Relaxed structures: P-3m1 Ta2C(0001) on P6/mmm TaB2(0001)

1 cell of Ta2C(0001) on 1 of TaB2(0001), with [2-1-10] along [11-20]; the film is strained by −0.7% and −0.7% in the plane and +0.6% along its normal. The learned potential PET-MAD placed the film on the substrate, for up to three pairs of terminations. DFT then relaxed up to 6 Å on each side of the interface, with the rest of the substrate held and the rest of the film rigid, and the same atoms of each slab alone.

The interface (8 B, 3 C and 10 Ta atoms), relaxed in r2SCAN+rVV10:
21
Lattice="3.082 0 0 -1.541 2.6691 0 0 0 40.32" pbc="T T F"
Ta 1.539 2.668 7.387
B 1.54 0.89 8.939
B -0.002 1.778 8.939
Ta 1.541 2.668 10.604
B 1.541 0.89 12.261
B 0 1.779 12.261
Ta 0 0 13.916
B 1.542 0.889 15.572
B 0 1.779 15.561
Ta -1.537 2.666 17.215
B 1.546 0.886 18.857
B 0.001 1.778 18.876
Ta 3.08 0 20.523
C 1.541 0.889 21.863
Ta -0.007 1.782 23.089
Ta 3.041 0.021 25.506
C 1.5 0.911 26.768
Ta -0.041 1.801 28.03
Ta 3.046 0.025 30.448
C 1.504 0.915 31.708
Ta -0.04 1.805 32.986

The strained slab of P-3m1 Ta2C(0001) alone (3 C and 6 Ta atoms), relaxed in r2SCAN+rVV10:
9
Lattice="3.082 0 0 -1.541 2.6691 0 0 0 25.6" pbc="T T F"
Ta -1.526 2.656 6.599
C 1.563 0.873 7.832
Ta 0.03 1.758 9.079
Ta 1.54 2.666 11.538
C 1.54 0.886 12.8
Ta -0.001 1.776 14.062
Ta 0.004 0.001 16.48
C 1.545 0.891 17.74
Ta 0 1.78 19.017
